Relaxed structures from a DFT study of interstitial H near the interface of SiO2 on Si(001) (model 3)

They can include metastable forms and reference structures, such as a clean host or a free molecule. Learned potentials proposed many of the starting structures, and made any amorphous part.

A periodic cell (H13O138Si266, charge +1), relaxed in HSE06:
417
Lattice="10.8886 10.8886 0 -10.8886 10.8886 0 0.5359 0.1607 30.0152" pbc="T T T"
O -8.066 8.184 0.18
O 2.822 8.183 0.176
O -2.563 2.702 0.274
O -2.568 13.593 0.271
Si 1.669 7.093 0.624
Si -6.946 9.302 0.649
Si 3.936 9.307 0.649
Si -6.481 15.001 0.64
Si 4.41 14.999 0.639
Si 1.667 17.982 0.623
Si -9.592 12.156 0.729
Si 1.296 12.156 0.716
Si -3.421 7.373 0.8
Si -1.734 9.103 0.766
Si -3.634 12.448 0.788
Si 7.255 12.446 0.786
Si -3.426 18.26 0.794
Si -1.736 19.986 0.761
Si -1.446 3.769 0.851
Si -1.451 14.659 0.851
Si 2.838 5.416 1.87
Si 2.835 16.299 1.864
Si -2.556 5.511 1.994
Si -5.3 8.201 1.966
Si 0.101 8.206 1.986
Si 5.587 8.205 1.959
Si -8.053 10.909 1.99
Si 2.83 10.91 1.987
Si -2.56 16.4 1.992
Si 0.096 19.091 1.984
Si -2.576 10.845 2.115
Si 8.31 10.841 2.109
Si -5.211 13.655 2.064
Si 5.677 13.651 2.062
Si 0.064 2.614 2.185
Si 0.06 13.497 2.175
Si 1.503 4.086 3.328
Si -6.658 6.756 3.276
Si 4.234 6.765 3.279
Si -6.655 12.27 3.336
Si 4.231 12.266 3.329
Si 1.498 14.967 3.321
Si -3.907 4.157 3.406
Si -1.162 6.787 3.387
Si -9.429 9.56 3.359
Si -4.036 9.566 3.419
Si 1.463 9.566 3.364
Si 6.849 9.564 3.415
Si -3.906 15.05 3.409
Si -1.166 17.673 3.386
Si -1.241 12.159 3.528
Si 9.642 12.154 3.522
Si -8.03 8.147 4.645
Si 2.865 8.156 4.65
Si 0.178 5.432 4.742
Si -5.326 5.462 4.733
Si -2.596 8.167 4.696
Si -8.023 13.626 4.699
Si 2.861 13.617 4.691
Si 0.173 16.314 4.737
Si -5.32 16.362 4.736
Si -2.603 19.053 4.693
Si -2.591 2.734 4.76
Si -5.346 10.932 4.77
Si 0.16 10.855 4.83
Si 5.538 10.929 4.766
Si -2.585 13.631 4.764
Si 0.15 21.732 4.822
Si -1.201 4.076 6.09
Si -3.95 6.82 6.077
Si 1.532 6.816 6.067
Si -6.704 9.515 6.056
Si -1.243 9.499 6.109
Si 4.188 9.522 6.07
Si -9.379 12.263 6.088
Si -3.96 12.284 6.108
Si 1.52 12.27 6.109
Si 6.918 12.277 6.106
Si -6.669 14.986 6.076
Si -1.197 14.969 6.103
Si 4.209 14.967 6.069
Si -3.948 17.716 6.091
Si 1.526 17.693 6.064
Si -1.256 20.38 6.109
Si -2.582 5.441 7.421
Si 2.876 5.465 7.446
Si -5.321 8.183 7.427
Si 0.148 8.152 7.433
Si 5.573 8.194 7.446
Si -8.042 10.881 7.429
Si -2.584 10.905 7.444
Si 8.284 10.894 7.446
Si -5.311 13.643 7.448
Si 5.561 13.627 7.449
Si -2.575 16.339 7.435
Si 2.862 16.326 7.437
Si 0.132 19.025 7.427
Si 0.143 2.717 7.456
Si 2.861 10.888 7.457
Si 0.152 13.619 7.477
Si 1.509 4.09 8.785
Si -1.213 6.794 8.773
Si 4.23 6.828 8.82
Si -3.959 9.549 8.782
Si 1.487 9.527 8.801
Si 6.922 9.555 8.824
Si -6.676 12.26 8.757
Si -1.222 12.255 8.823
Si 4.224 12.257 8.808
Si 9.647 12.25 8.805
Si -3.932 14.988 8.805
Si 1.507 14.987 8.831
Si 6.937 14.981 8.785
Si -1.213 17.683 8.806
Si 4.226 17.682 8.785
Si 1.476 20.404 8.773
Si 0.146 5.442 10.132
Si -2.59 8.157 10.102
Si -5.321 10.932 10.117
Si -8.007 13.621 10.129
Si 2.835 19.03 10.118
Si -2.588 19.053 10.138
Si 0.122 21.757 10.136
Si 2.857 8.193 10.18
Si 0.141 10.883 10.171
Si 5.574 10.93 10.198
Si -2.583 13.63 10.182
Si 2.878 13.616 10.171
Si 8.27 13.616 10.159
Si 0.139 16.344 10.195
Si 5.598 16.339 10.156
Si -5.276 16.356 10.164
Si -6.669 9.516 11.405
Si -9.375 12.239 11.441
Si -1.252 4.116 11.468
Si -3.924 6.816 11.499
Si 1.503 6.784 11.506
Si -1.256 9.502 11.473
Si 9.644 9.518 11.503
Si 1.527 12.24 11.515
Si -3.993 12.282 11.514
Si -6.638 14.978 11.495
Si 4.248 14.982 11.524
Si -3.92 17.71 11.537
Si 4.204 9.581 11.551
Si 6.916 12.298 11.585
Si -1.219 14.989 11.557
Si 1.508 17.706 11.558
Si 0.132 2.728 12.731
Si 0.08 8.108 12.82
Si -5.308 8.213 12.784
Si -8.023 10.837 12.762
Si -2.666 10.842 12.792
Si 0.176 13.599 12.847
Si -2.574 5.464 12.889
Si 2.927 5.456 12.858
Si 5.601 8.214 12.85
Si 8.285 10.865 12.867
Si -5.313 13.668 12.93
Si 2.914 16.34 12.889
Si -2.577 16.358 12.938
Si 0.089 19.059 12.897
Si 2.853 10.924 12.96
Si 5.556 13.673 12.986
Si -1.28 12.202 14.044
Si 1.476 4.075 14.086
Si 1.432 9.44 14.146
Si -6.652 12.132 14.139
Si 9.686 12.28 14.105
Si 4.281 6.865 14.221
Si -4.003 9.517 14.222
Si 1.566 14.94 14.215
Si 4.285 17.783 14.185
Si 1.506 20.431 14.178
Si -1.244 6.817 14.29
Si 6.926 9.538 14.272
Si -3.944 15.04 14.343
Si 6.952 15.078 14.314
Si -1.215 17.705 14.335
Si 4.203 12.303 14.386
Si 2.662 2.47 15.322
Si -0.018 10.763 15.392
Si 0.234 0.137 15.488
Si 0.21 5.416 15.522
Si 2.832 8.173 15.529
Si -2.499 13.571 15.49
Si 8.36 13.602 15.503
Si 2.842 19.072 15.52
Si -5.13 5.777 15.65
Si -2.648 8.198 15.638
Si -5.318 10.894 15.631
Si 0.224 16.284 15.567
Si 5.677 5.669 15.705
Si 8.332 8.251 15.673
Si 5.6 10.912 15.675
Si 3.031 13.862 15.76
O 1.045 11.782 16.11
O 1.396 1.45 16.185
O -7.371 14.052 16.517
Si -0.886 3.787 16.756
Si -0.785 14.552 16.755
Si 1.757 6.572 16.863
Si -6.868 9.639 16.885
Si 4.029 9.635 16.89
Si -1.534 9.792 16.894
Si 9.524 9.876 16.933
Si -3.658 12.087 16.864
Si 7.277 12.071 16.91
Si 4.209 15.524 16.853
Si 1.787 17.459 16.872
Si 4.148 4.573 17.07
Si 0.805 12.912 17.244
O 2.32 13.505 17.248
Si -3.996 7.144 17.264
Si 6.917 7.12 17.251
O 2.895 5.54 17.446
O -2.606 10.939 17.399
O 8.4 10.971 17.401
O 3.013 16.515 17.403
Si 0.704 2.311 17.547
H -7.808 10.585 17.556
H 3.109 10.57 17.592
H -1.312 4.274 18.073
O 0.994 7.232 18.133
O -4.231 12.978 18.106
O 5.006 14.903 18.125
H -1.216 14.956 18.104
H 1.844 2.935 18.222
O -0.955 9.031 18.226
O 6.77 12.924 18.201
O 1.063 18.108 18.175
O -0.832 19.946 18.241
Si -5.522 8.549 18.408
Si 5.389 8.534 18.394
O -5.888 15.071 18.379
O 0.07 1.171 18.516
O 0.277 12.14 18.561
O -3.371 4.483 18.943
Si -0.315 7.717 18.935
Si -4.572 14.317 18.943
Si 6.289 14.308 18.888
O -1.35 17.379 18.931
Si -0.263 18.586 18.946
O -1.373 6.483 18.97
O -3.31 15.34 18.962
Si -2.94 6.048 19.161
Si -2.908 16.919 19.151
O -4.914 9.817 19.269
O 5.999 9.8 19.264
O -6.143 7.523 19.534
O 4.756 7.506 19.512
Si -0.05 1.186 20.147
Si 0.009 12.135 20.151
O 0.163 8.157 20.41
O -4.982 13.886 20.423
O 5.803 13.994 20.375
O 0.156 18.99 20.449
O -1.578 12.059 20.518
O 0.681 2.538 20.616
O 9.277 12.046 20.583
O -3.184 6.334 20.75
Si 5.629 10.37 20.744
O -10.229 10.733 20.706
O 0.694 10.788 20.747
O 0.639 13.498 20.704
O -3.165 17.216 20.739
Si -5.239 10.367 20.765
O -6.248 11.623 20.819
O 4.662 11.658 20.76
O -7.618 13.813 20.975
O 3.229 13.814 21.038
Si -6.34 7.639 21.146
Si 4.537 7.637 21.12
Si 4.696 13.205 21.238
Si -6.168 13.179 21.257
O 1.581 4.895 21.405
O 3.02 7.194 21.443
Si 0.052 9.443 21.385
O 7.008 10.822 21.432
O -3.851 10.863 21.392
O 1.581 15.839 21.429
Si 0.03 20.293 21.396
Si 1.789 3.278 21.537
O 4.858 9.176 21.526
O 3.023 18.133 21.488
O -5.956 9.158 21.571
O -1.527 9.703 21.645
O 9.339 9.664 21.646
Si -2.295 11.124 21.644
Si 1.764 14.221 21.597
Si 8.562 11.08 21.687
O -5.394 6.636 21.97
O 5.513 6.679 21.965
Si -3.895 6.09 22.193
Si -3.886 16.993 22.182
Si 2.312 6.026 22.307
Si 2.316 16.954 22.34
O -3.916 4.529 22.639
O -3.94 15.434 22.635
O 0.799 9.148 22.774
O -5.712 13.398 22.792
O 5.211 13.381 22.762
O 0.782 20.053 22.79
O 1.532 2.719 23.023
O 3.457 5.226 23.119
O -2.143 11.828 23.078
O 8.739 11.768 23.122
O 1.504 13.701 23.098
O 3.456 16.134 23.137
O 1.317 6.668 23.394
O -3.213 6.936 23.391
O 1.329 17.589 23.439
O -3.183 17.829 23.376
Si -4.705 14.376 23.608
Si 6.193 14.361 23.6
H 1.942 3.142 23.782
H 1.947 14.115 23.843
Si 0.651 8.036 23.935
Si 0.653 18.954 23.968
O -0.89 7.731 24.211
O -0.884 18.644 24.255
O -3.688 13.442 24.437
O 7.203 13.429 24.442
Si -2.803 12.091 24.519
Si 8.069 12.07 24.551
Si 3.897 5.098 24.657
Si -2.312 7.211 24.708
O -5.573 15.228 24.673
O 5.319 15.211 24.661
Si 3.913 15.992 24.668
Si -2.311 18.1 24.713
O -3.709 10.803 24.947
O 7.147 10.797 24.976
O 2.719 4.19 25.309
O 4.031 6.55 25.333
O 1.331 8.568 25.28
O 2.733 15.095 25.332
O 4.065 17.442 25.342
O 1.341 19.51 25.297
O -2.144 5.821 25.535
O -1.579 12.334 25.541
O -2.145 16.705 25.529
O 9.292 12.317 25.574
O -2.926 8.369 25.667
O 7.938 8.356 25.672
O -5.443 8.813 25.747
O 5.423 8.8 25.752
H 2.796 10.556 25.825
Si -4.004 9.55 25.94
H -8.06 10.587 25.86
Si 6.861 9.533 25.955
O 0.751 2.67 26.175
O 0.758 13.569 26.186
Si -6.344 7.645 26.438
Si 4.518 7.632 26.435
Si -8.747 9.431 26.444
Si 2.115 9.403 26.421
Si 2.027 3.553 26.622
Si 2.034 14.447 26.635
Si -0.738 2.228 26.674
Si -0.736 13.12 26.662
O -1.524 3.613 27.005
Si -1.908 5.192 27.008
O -1.529 14.499 27.003
Si -1.911 16.078 27.004
O -7.647 8.384 27.053
O 3.218 8.372 27.052
O -7.764 13.505 27.339
O 3.131 13.504 27.345
O -3.963 10.173 27.441
O -5.571 15.011 27.436
O 5.316 15.024 27.434
O 5.368 6.8 27.545
O 1.071 9.942 27.537
O 6.911 10.149 27.459
O 1.622 4.763 27.6
O -5.499 6.817 27.553
O 1.629 15.654 27.615
O 1.103 20.849 27.569
O -0.696 6.025 27.717
O -0.698 16.911 27.71
O -3.279 5.372 27.835
O -5.526 12.316 27.778
O 5.378 12.323 27.766
O -3.284 16.265 27.827
O -0.531 1.183 27.901
O -0.544 12.064 27.882
Si -6.32 13.697 28.031
Si 4.579 13.701 28.027
Si -4.865 16.316 28.108
Si 6.029 16.324 28.112
Si -4.734 11.105 28.516
Si 6.151 11.107 28.518
Si 0.584 5.516 28.576
Si 0.134 10.755 28.573
Si 11.029 10.759 28.592
Si 0.58 16.409 28.577
O -0.963 9.736 29.206
O 9.928 9.73 29.2
O 1.394 6.7 29.316
O -5.777 10.172 29.332
O 5.096 10.193 29.337
O 1.387 17.598 29.314
H -3.171 7.286 29.386
H -3.176 18.171 29.38
O -3.675 11.805 29.507
O 7.216 11.805 29.503
O 0.02 4.446 29.636
O -6.493 14.013 29.611
O 4.412 14.008 29.609
O 0.014 15.342 29.638
O -5.111 16.23 29.714
O 5.778 16.234 29.717
H 2.375 2.353 29.75
H 2.385 13.258 29.758
O -9.933 11.216 29.907
O 0.976 11.22 29.868

A periodic cell (H13O138Si266, charge -1), relaxed in HSE06:
417
Lattice="10.8886 10.8886 0 -10.8886 10.8886 0 0.5359 0.1607 30.0152" pbc="T T T"
O -8.066 8.187 0.172
O 2.821 8.185 0.176
O -2.564 2.702 0.273
O -2.563 13.591 0.275
Si 1.667 7.094 0.625
Si -6.947 9.308 0.644
Si 3.94 9.307 0.649
Si -6.479 15.002 0.641
Si 4.409 15.004 0.64
Si 1.669 17.985 0.625
Si -9.596 12.166 0.721
Si 1.294 12.165 0.731
Si -3.423 7.372 0.8
Si -1.736 9.101 0.764
Si -3.634 12.447 0.789
Si 7.254 12.447 0.79
Si -3.423 18.262 0.802
Si -1.734 19.991 0.762
Si -1.451 3.77 0.856
Si -1.45 14.661 0.857
Si 2.835 5.413 1.868
Si 2.837 16.304 1.868
Si -2.56 5.511 1.998
Si -5.301 8.206 1.963
Si 0.097 8.202 1.986
Si 5.587 8.205 1.966
Si -8.059 10.912 1.983
Si 2.83 10.909 1.991
Si -2.559 16.401 2
Si 0.098 19.093 1.986
Si -2.579 10.841 2.113
Si 8.309 10.842 2.113
Si -5.213 13.652 2.064
Si 5.675 13.653 2.064
Si 0.06 2.613 2.186
Si 0.062 13.507 2.189
Si 1.501 4.082 3.331
Si -6.656 6.763 3.279
Si 4.231 6.76 3.28
Si -6.66 12.268 3.336
Si 4.231 12.269 3.338
Si 1.503 14.976 3.333
Si -3.909 4.157 3.411
Si -1.165 6.784 3.393
Si -9.427 9.563 3.36
Si -4.039 9.564 3.421
Si 1.46 9.559 3.364
Si 6.851 9.565 3.423
Si -3.909 15.045 3.411
Si -1.163 17.675 3.393
Si -1.245 12.155 3.526
Si 9.642 12.155 3.528
Si -8.028 8.152 4.647
Si 0.175 5.427 4.748
Si -5.324 5.467 4.736
Si 2.859 8.148 4.652
Si -2.601 8.164 4.702
Si -8.025 13.622 4.705
Si 2.864 13.623 4.705
Si 0.177 16.319 4.749
Si -5.325 16.354 4.738
Si -2.6 19.053 4.703
Si -2.59 2.734 4.766
Si 0.15 10.843 4.827
Si -5.351 10.928 4.772
Si 5.539 10.929 4.775
Si -2.592 13.621 4.764
Si 0.152 21.733 4.826
Si -1.2 4.071 6.103
Si -3.951 6.819 6.09
Si 1.528 6.807 6.076
Si -6.706 9.515 6.068
Si -1.251 9.491 6.118
Si 4.183 9.516 6.068
Si -9.379 12.261 6.099
Si -3.968 12.277 6.115
Si 1.51 12.26 6.096
Si 6.924 12.279 6.117
Si -6.674 14.979 6.085
Si -1.2 14.959 6.098
Si 4.218 14.981 6.084
Si -3.952 17.708 6.089
Si 1.533 17.703 6.072
Si -1.249 20.382 6.118
Si -2.581 5.438 7.433
Si 0.138 8.14 7.442
Si -5.322 8.183 7.443
Si 5.564 8.182 7.442
Si -8.042 10.88 7.446
Si 2.845 10.88 7.445
Si -2.583 16.323 7.428
Si 0.14 19.03 7.441
Si 0.145 2.713 7.472
Si 2.869 5.453 7.458
Si -2.598 10.894 7.456
Si 8.294 10.896 7.458
Si -5.319 13.632 7.46
Si 0.143 13.601 7.466
Si 5.572 13.635 7.461
Si 2.874 16.349 7.453
Si 1.51 4.078 8.811
Si -1.214 6.779 8.795
Si 4.224 6.818 8.826
Si -3.971 9.545 8.811
Si 1.479 9.519 8.8
Si 6.917 9.546 8.805
Si -1.231 12.244 8.828
Si 9.658 12.247 8.834
Si -6.683 12.256 8.784
Si 4.207 12.258 8.779
Si -3.938 14.979 8.809
Si 1.51 14.974 8.794
Si 6.954 14.98 8.814
Si -1.214 17.666 8.787
Si 4.234 17.705 8.83
Si 1.479 20.41 8.803
Si -2.593 8.149 10.119
Si 2.872 13.62 10.149
Si -2.599 19.026 10.108
Si 0.146 5.426 10.162
Si 2.843 8.182 10.179
Si -5.336 10.928 10.157
Si 0.134 10.872 10.173
Si 5.55 10.926 10.15
Si -8.011 13.608 10.168
Si -2.596 13.614 10.189
Si 8.294 13.617 10.198
Si -5.287 16.337 10.172
Si 0.142 16.308 10.151
Si 5.613 16.341 10.184
Si 2.847 19.069 10.177
Si 0.133 21.761 10.181
Si -1.206 4.087 11.543
Si -3.902 6.809 11.542
Si 1.504 6.772 11.525
Si 6.959 6.814 11.525
Si -1.253 9.485 11.488
Si 9.623 9.481 11.475
Si -6.692 9.583 11.52
Si 4.197 9.587 11.514
Si -9.367 12.241 11.517
Si 1.527 12.247 11.491
Si -4.006 12.282 11.546
Si 6.878 12.28 11.541
Si -6.644 14.973 11.528
Si -1.21 14.973 11.535
Si 4.247 14.967 11.52
Si 1.504 17.655 11.512
Si 0.099 8.114 12.843
Si -5.298 8.219 12.812
Si 5.562 8.2 12.813
Si -2.661 10.836 12.8
Si 8.209 10.816 12.792
Si 0.172 13.587 12.84
Si 0.07 18.971 12.82
Si 0.176 2.713 12.861
Si -2.532 5.457 12.939
Si 2.929 5.457 12.888
Si -8.032 10.92 12.944
Si 2.851 10.934 12.918
Si -2.569 16.335 12.902
Si 2.915 16.329 12.878
Si -5.324 13.662 12.978
Si 5.552 13.654 12.978
Si 9.597 12.181 14.029
Si 1.522 9.418 14.121
Si -1.267 12.183 14.058
Si 1.43 20.323 14.114
Si 1.573 4.067 14.216
Si 4.217 6.94 14.22
Si -3.984 9.518 14.249
Si 6.863 9.515 14.238
Si 1.566 14.929 14.205
Si 4.282 17.774 14.188
Si 6.961 15.042 14.311
Si -3.923 15.05 14.329
Si -1.235 17.675 14.311
Si -1.171 6.793 14.352
Si -6.679 12.294 14.375
Si 4.2 12.274 14.372
Si 0.044 10.722 15.348
Si 10.868 10.741 15.37
Si 8.31 13.491 15.463
Si -2.502 13.554 15.499
Si 2.819 19.062 15.504
Si 0.247 5.366 15.622
Si -5.125 5.753 15.637
Si 5.747 5.778 15.609
Si 2.596 7.96 15.577
Si -2.614 8.175 15.639
Si 8.232 8.173 15.624
Si 0.219 16.274 15.552
Si 3.037 2.977 15.733
Si 5.513 10.823 15.688
Si -5.285 10.901 15.672
Si 3.039 13.845 15.742
O -9.837 11.732 16.109
O 1.059 11.774 16.092
Si -0.858 3.588 16.661
Si -0.776 14.537 16.743
Si 4.258 4.606 16.845
Si 3.881 9.483 16.793
Si 4.206 15.513 16.843
Si -6.874 9.629 16.869
Si -1.44 9.731 16.873
Si 9.369 9.745 16.87
Si -3.578 12.023 16.915
Si 7.205 11.994 16.883
Si 1.784 17.447 16.859
Si 0.78 2.013 17.2
O 2.293 2.62 17.202
Si -3.98 7.125 17.246
Si 6.884 7.12 17.246
Si 0.815 12.899 17.223
O 2.328 13.499 17.236
O -2.492 10.889 17.392
O 8.317 10.894 17.401
O 3.005 16.496 17.397
O 3.132 5.594 17.51
Si 1.508 5.785 17.564
H 3.052 10.464 17.554
H -7.783 10.564 17.587
H -1.286 3.984 18.016
O -5.79 14.79 18.048
H -1.185 14.942 18.099
O 5.003 14.903 18.125
O -0.861 8.983 18.214
O 6.732 12.89 18.17
O 1.054 18.092 18.163
O -0.908 19.882 18.196
O 1.086 7.171 18.324
Si 5.307 8.521 18.335
O -4.034 12.844 18.252
Si -5.512 8.538 18.375
H 1.049 4.704 18.477
O 0.3 1.267 18.553
O 0.296 12.136 18.554
O -3.355 4.449 18.912
Si -4.523 14.256 18.866
Si 6.294 14.283 18.855
O -3.306 15.331 18.913
O -1.341 17.338 18.946
Si -0.282 18.571 18.919
O -1.355 6.45 18.969
Si -0.282 7.681 18.99
Si -2.923 6.012 19.126
Si -2.913 16.907 19.118
O -4.911 9.823 19.231
O 5.9 9.825 19.179
O -6.117 7.526 19.531
O 4.779 7.499 19.526
Si 0.023 1.256 20.133
Si 0.012 12.142 20.135
O -5.042 14.009 20.363
O 5.822 13.984 20.357
O 0.158 19.027 20.408
O 0.086 8.151 20.494
O -1.575 12.084 20.507
O 9.325 12.083 20.505
O 0.664 2.602 20.718
O -3.197 6.309 20.717
Si -5.248 10.411 20.706
Si 5.624 10.393 20.669
O -10.201 10.782 20.723
O -6.232 11.689 20.745
O 0.648 13.503 20.695
O -3.175 17.194 20.715
O 0.675 10.791 20.752
O 4.634 11.664 20.754
O 3.24 13.844 21.021
O -7.629 13.865 21.011
Si -6.327 7.682 21.132
Si 4.574 7.663 21.122
Si -6.168 13.238 21.213
Si 4.701 13.213 21.213
O 7.028 10.883 21.281
O 1.588 4.966 21.435
Si 0.019 9.468 21.418
O -3.864 10.897 21.357
O 1.589 15.855 21.417
Si 0.032 20.33 21.353
O 3.05 7.259 21.48
O -5.985 9.219 21.529
O 4.927 9.197 21.521
O 3.041 18.152 21.479
Si 1.79 3.347 21.584
O 9.339 9.706 21.595
Si 8.574 11.13 21.586
Si -2.316 11.17 21.631
Si 1.772 14.236 21.576
O -1.551 9.752 21.696
O -5.368 6.718 21.995
O 5.531 6.695 21.988
Si -3.886 6.112 22.17
Si -3.868 16.998 22.167
Si 2.332 6.089 22.326
Si 2.329 16.972 22.32
O -3.943 4.557 22.636
O -5.672 13.412 22.749
O 5.206 13.39 22.745
O -3.913 15.446 22.652
O 0.778 9.204 22.812
O 0.76 20.063 22.761
O 8.7 11.805 23.041
O 1.562 2.819 23.09
O 3.468 5.27 23.134
O -2.188 11.899 23.058
O 1.516 13.72 23.082
O 3.466 16.152 23.125
O 1.349 6.728 23.428
O -3.153 6.94 23.357
O 1.342 17.606 23.422
O -3.139 17.838 23.351
Si -4.7 14.388 23.601
Si 6.182 14.37 23.584
H 1.995 3.254 23.827
H 1.957 14.143 23.822
Si 0.667 18.975 23.942
Si 0.666 8.085 23.965
O -0.863 7.752 24.272
O -0.855 18.65 24.289
O 7.2 13.443 24.424
Si -2.819 12.112 24.516
Si 8.078 12.087 24.491
O -3.713 13.457 24.476
Si 3.909 5.124 24.665
Si -2.3 7.215 24.7
O -5.575 15.234 24.668
O 5.305 15.202 24.662
Si 3.911 16 24.657
Si -2.295 18.109 24.702
O -3.705 10.807 24.939
O 7.174 10.808 24.95
O 2.729 4.223 25.327
O 1.357 8.625 25.303
O 2.72 15.114 25.322
O 4.072 17.445 25.34
O 1.384 19.547 25.253
O 4.05 6.568 25.355
O -2.15 5.822 25.528
O -1.581 12.339 25.531
O 9.32 12.337 25.496
O -2.148 16.714 25.529
O -2.944 8.364 25.655
O 7.943 8.364 25.657
O -5.452 8.824 25.748
O 5.434 8.823 25.751
Si -4.007 9.555 25.931
Si 6.878 9.553 25.937
H -8.033 10.608 25.899
H 2.834 10.598 25.876
O 0.762 2.68 26.176
O 0.759 13.569 26.179
Si -6.344 7.648 26.436
Si 4.54 7.654 26.447
Si -8.737 9.439 26.437
Si 2.144 9.438 26.452
Si -0.737 2.226 26.633
Si 2.035 3.562 26.625
Si 2.033 14.453 26.624
Si -0.736 13.123 26.652
O -1.53 3.604 26.981
Si -1.908 5.186 26.995
O -1.524 14.504 26.994
Si -1.907 16.084 26.999
O -7.651 8.379 27.052
O 3.243 8.396 27.072
O -7.752 13.508 27.331
O 3.136 13.512 27.328
O -3.961 10.178 27.433
O 6.923 10.172 27.441
O -5.569 15.027 27.433
O 5.321 15.026 27.432
O -5.492 6.82 27.549
O 1.631 4.759 27.618
O 5.393 6.821 27.555
O 1.098 9.965 27.571
O 1.627 15.651 27.616
O 1.09 20.835 27.551
O -0.691 6.014 27.702
O -0.692 16.914 27.707
O -3.274 5.368 27.831
O 10.334 12.052 27.85
O -5.514 12.326 27.769
O 5.371 12.325 27.772
O -3.276 16.264 27.831
O -0.547 12.067 27.874
Si -6.309 13.706 28.024
Si 4.578 13.707 28.024
Si -4.856 16.327 28.113
Si 6.034 16.326 28.11
Si -4.73 11.11 28.511
Si 6.155 11.109 28.515
Si 0.582 5.516 28.579
Si 0.131 10.767 28.586
Si 11.021 10.76 28.568
Si 0.581 16.408 28.579
O -0.964 9.737 29.201
O 9.928 9.736 29.2
O 1.388 6.706 29.313
O -5.777 10.18 29.324
O 5.108 10.182 29.33
O 1.391 17.596 29.314
H -3.171 7.284 29.384
H -3.171 18.174 29.387
O -3.67 11.809 29.5
O 7.217 11.808 29.502
O 0.011 4.451 29.637
O -6.482 14.016 29.604
O 4.402 14.02 29.603
O 0.01 15.343 29.637
O -5.107 16.234 29.717
O 5.781 16.235 29.714
H 2.383 2.378 29.763
H 2.383 13.252 29.758
O -9.932 11.247 29.864
O 0.944 11.242 29.893
